Relaxed surfaces of LaOSe (I41/acd)

Miller indices refer to the conventional cell with roughly a = 6.1 Å, c = 27.2 Å. A slab's termination, or an adsorbate's site, needn't be the most stable one. Unless it was free, the lattice is the bulk crystal's, which may come from another functional.

A (001) slab (8 La, 8 O and 8 Se atoms), relaxed in r2SCAN:
24
Lattice="6.0862 0 0 0 6.0862 0 0 0 29.2526" pbc="T T F"
Se 1.413 2.982 7.789
Se 2.969 1.417 8.692
La 0.062 1.43 10.124
La 2.961 4.333 10.124
O 4.587 5.935 11.112
O 4.59 2.958 11.248
O 1.453 2.888 11.337
O 1.484 5.84 11.254
La 3.065 1.339 12.283
La 6.047 4.435 12.426
Se 0.928 0.619 14.631
Se 5.154 2.125 14.627
Se 2.286 3.489 14.626
Se 3.797 5.346 14.626
La 0.026 4.457 16.83
La 3.01 1.359 16.971
O 4.562 2.966 17.915
O 1.427 2.934 18.005
O 4.629 5.916 18.002
O 1.521 5.917 18.144
La 6.005 1.456 19.131
La 3.104 4.358 19.131
Se 3.095 1.45 20.566
Se 4.66 3.008 21.463

A (001) slab (8 La, 8 O and 8 Se atoms), relaxed in r2SCAN with the first 10 atoms held:
24
Lattice="6.0862 0 0 0 6.0862 0 0 0 26.9852" pbc="T T F"
Se 3.887 0.678 12.359
Se 2.199 2.365 12.359
Se 5.242 3.721 12.359
Se 0.844 5.409 12.359
La 0 1.522 14.626
La 3.043 4.565 14.626
O 1.563 0 15.762
O 4.606 0 15.762
O 1.48 3.043 15.762
O 4.523 3.043 15.762
La 3.043 1.522 7.999
La 0 4.565 7.999
O 1.549 0.015 8.967
O 4.537 3.028 8.967
O 1.494 3.058 8.967
O 4.592 6.071 8.967
La 0 1.522 10.247
La 3.043 4.565 10.247
La 3.043 1.522 16.978
La 0 4.565 16.978
Se 0.824 0.692 19.214
Se 5.262 2.351 19.214
Se 2.219 3.735 19.214
Se 3.867 5.394 19.214

A (116) slab (32 La, 32 O and 32 Se atoms), relaxed in r2SCAN:
96
Lattice="8.6071 0 0 0 18.7614 0 0 0 26.7395" pbc="T T F"
Se 7.501 4.762 6.931
Se 5.409 14.143 6.931
O 1.059 8.383 8.122
O 3.245 17.764 8.122
O 5.39 8.471 8.233
O 7.52 17.852 8.233
Se 1.976 2.996 8.731
Se 4.436 3.039 8.731
La 3.177 9.172 8.707
La 7.579 9.245 8.727
Se 2.328 12.377 8.731
Se 8.474 12.419 8.731
La 1.127 18.552 8.707
La 5.332 18.626 8.727
La 0.985 6.107 8.811
La 5.465 6.178 8.819
La 3.319 15.488 8.811
La 7.446 15.559 8.819
Se 7.504 3.498 8.951
Se 5.407 12.879 8.951
O 3.198 6.932 9.464
O 1.106 16.312 9.464
O 7.566 7.075 9.628
O 5.345 16.455 9.628
Se 3.218 0.907 11.066
O 5.378 5.704 11.122
Se 1.086 10.287 11.066
O 7.533 15.085 11.122
O 1.079 5.65 11.163
O 3.225 15.03 11.163
Se 0.133 0.392 11.56
Se 6.334 0.399 11.6
Se 4.17 9.772 11.56
Se 6.577 9.78 11.6
La 1.109 3.378 11.803
La 5.348 3.381 11.774
La 3.195 12.759 11.803
La 7.563 12.761 11.774
La 3.225 6.487 11.861
La 7.527 6.456 11.923
La 5.384 15.836 11.923
La 1.079 15.868 11.861
O 7.5 4.142 12.596
O 3.26 4.21 12.582
O 5.41 13.522 12.596
O 1.043 13.591 12.582
Se 1.067 8.651 12.807
Se 3.237 18.032 12.807
Se 5.37 7.645 13.932
Se 7.54 17.026 13.932
O 1.107 2.774 14.144
O 3.197 12.154 14.144
O 5.347 2.705 14.157
O 7.564 12.086 14.157
La 1.081 0.46 14.816
La 3.223 9.84 14.816
La 5.383 0.428 14.879
La 7.498 3.537 14.936
La 7.528 9.809 14.879
La 5.413 12.918 14.936
La 3.259 3.535 14.965
La 1.044 12.915 14.965
Se 2.273 6.516 15.139
Se 2.03 15.897 15.139
Se 8.474 6.524 15.18
Se 4.437 15.905 15.18
O 3.229 1.211 15.617
O 7.529 1.266 15.576
O 1.074 10.592 15.617
O 5.382 10.647 15.576
Se 5.39 6.009 15.674
Se 7.521 15.389 15.674
O 3.262 9.221 17.111
O 1.041 18.602 17.111
O 7.502 9.364 17.275
O 5.409 18.745 17.275
Se 1.104 3.417 17.788
Se 3.2 12.798 17.788
La 3.143 0.737 17.921
La 7.622 0.808 17.928
La 1.161 10.118 17.921
La 5.288 10.189 17.928
Se 4.171 3.877 18.008
Se 6.631 3.919 18.008
La 3.275 7.051 18.013
La 7.48 7.124 18.033
Se 0.133 13.257 18.008
Se 6.279 13.3 18.008
La 1.028 16.431 18.013
La 5.43 16.505 18.033
O 1.087 7.825 18.507
O 3.217 17.206 18.507
O 5.362 7.913 18.618
O 7.548 17.294 18.618
Se 1.106 2.153 19.809
Se 3.198 11.534 19.809

A (112) slab (24 La, 24 O and 24 Se atoms), relaxed in r2SCAN with the first 28 atoms held:
72
Lattice="8.6071 0 0 0 14.2767 0 0 0 27.9502" pbc="T T F"
Se 2.034 3.569 11.923
Se 4.421 3.569 11.923
Se 4.186 10.708 11.923
Se 6.573 10.708 11.923
O 5.409 6.823 12.921
O 3.198 13.961 12.921
O 1.047 6.805 12.977
O 7.56 13.944 12.977
Se 7.531 3.209 13.061
Se 1.076 10.348 13.061
La 1.076 0.759 13.292
La 5.379 0.759 13.292
La 3.228 7.897 13.292
La 7.531 7.897 13.292
La 1.076 5.082 14.659
La 5.379 5.082 14.659
La 3.228 12.221 14.659
La 7.531 12.221 14.659
Se 3.228 2.632 14.889
Se 5.379 9.77 14.889
O 3.257 6.174 14.973
O 7.502 6.157 15.029
O 1.105 13.295 15.029
O 5.35 13.313 14.973
Se 0.118 2.272 16.027
Se 6.338 2.272 16.027
Se 2.269 9.41 16.027
Se 8.49 9.41 16.027
Se 5.413 4.711 7.746
Se 7.512 11.843 7.744
Se 3.198 4.648 8.639
Se 5.285 11.799 8.607
O 7.519 1.091 9.119
O 1.075 8.177 9.102
O 3.197 1.032 9.171
O 5.337 8.218 9.207
La 5.342 2.018 9.292
La 3.237 9.084 9.342
La 7.487 9.163 9.32
La 1.08 1.957 9.364
La 5.356 6.341 10.543
La 7.472 13.506 10.501
La 1.066 6.414 10.583
La 3.26 13.524 10.603
Se 7.491 3.973 10.714
Se 1.04 11.113 10.712
O 1.051 0.311 10.92
O 7.556 7.438 10.935
O 5.377 0.294 10.986
O 3.179 7.455 10.98
O 1.124 5.524 16.97
O 5.354 5.542 17.015
O 3.253 12.668 17.03
O 7.534 12.685 16.964
Se 3.264 1.867 17.238
Se 5.419 9.007 17.236
La 1.044 13.732 17.347
La 3.238 6.565 17.367
La 7.555 6.639 17.407
La 5.438 13.751 17.45
La 5.423 3.816 18.63
La 1.066 3.895 18.608
La 3.224 11.022 18.586
O 7.574 4.762 18.744
La 7.569 10.961 18.658
O 3.228 4.802 18.848
O 1.107 11.947 18.779
O 5.392 11.888 18.831
Se 7.626 1.18 19.344
Se 1.106 8.331 19.311
Se 5.398 1.136 20.206
Se 7.497 8.268 20.205

A (114) slab (24 La, 24 O and 24 Se atoms), relaxed in r2SCAN with the first 30 atoms held:
72
Lattice="8.6071 0 0 4.3036 16.1055 0 0 0 26.6017" pbc="T T F"
Se 2.269 3.454 11.482
Se 8.49 3.454 11.482
O 5.35 7.496 11.457
O 9.712 7.465 11.507
O 5.409 15.549 11.457
O 9.654 15.518 11.507
La 3.228 0.388 12.089
La 7.531 0.388 12.089
Se 3.228 10.995 12.292
Se 5.379 2.817 12.491
La 5.379 13.424 12.694
La 9.683 13.424 12.694
O 3.257 6.315 13.326
O 7.502 6.346 13.276
Se 6.338 10.357 13.301
Se 8.725 10.357 13.301
O 7.502 14.368 13.326
O 11.864 14.399 13.276
La 5.379 7.291 13.908
La 9.683 7.291 13.908
Se 1.076 1.792 14.111
Se 3.228 9.719 14.31
La 3.228 4.221 14.513
La 7.531 4.221 14.513
Se 4.186 1.154 15.12
Se 6.573 1.154 15.12
O 5.409 5.165 15.144
O 9.654 5.196 15.095
O 5.35 13.218 15.144
O 9.712 13.249 15.095
Se 7.559 13.677 7.749
O 1.083 1.543 8.146
O 5.377 1.653 8.126
La 3.127 2.545 8.591
La 7.606 2.471 8.612
Se 9.679 5.15 8.591
La 9.609 15.637 9.13
La 5.459 15.526 9.154
O 7.526 0.399 9.678
O 3.232 0.536 9.74
Se 4.435 12.547 9.666
Se 10.613 12.57 9.661
O 3.218 8.623 9.868
O 7.55 8.724 10.002
Se 7.526 12.852 9.994
La 9.732 9.538 10.308
Se 5.392 4.168 10.359
La 5.344 9.524 10.366
La 3.169 6.511 10.834
La 7.594 6.558 10.849
La 7.56 14.148 15.798
La 11.809 14.166 15.823
Se 1.087 0.54 16.167
Se 7.532 8.362 16.225
La 5.361 11.195 16.282
La 9.703 11.169 16.272
O 7.55 11.984 16.595
O 11.813 12.031 16.712
O 7.544 4.101 16.868
O 3.217 4.206 16.911
Se 4.414 8.127 17.012
Se 10.649 8.115 17.019
La 5.437 5.105 17.456
La 9.63 5.063 17.467
Se 9.66 15.631 17.892
La 7.494 2.038 18.095
La 3.258 2.093 18.083
Se 7.539 7.354 18.39
O 1.071 3.027 18.527
O 5.386 3.054 18.502
Se 4.185 15.218 18.734
Se 6.593 15.235 18.709
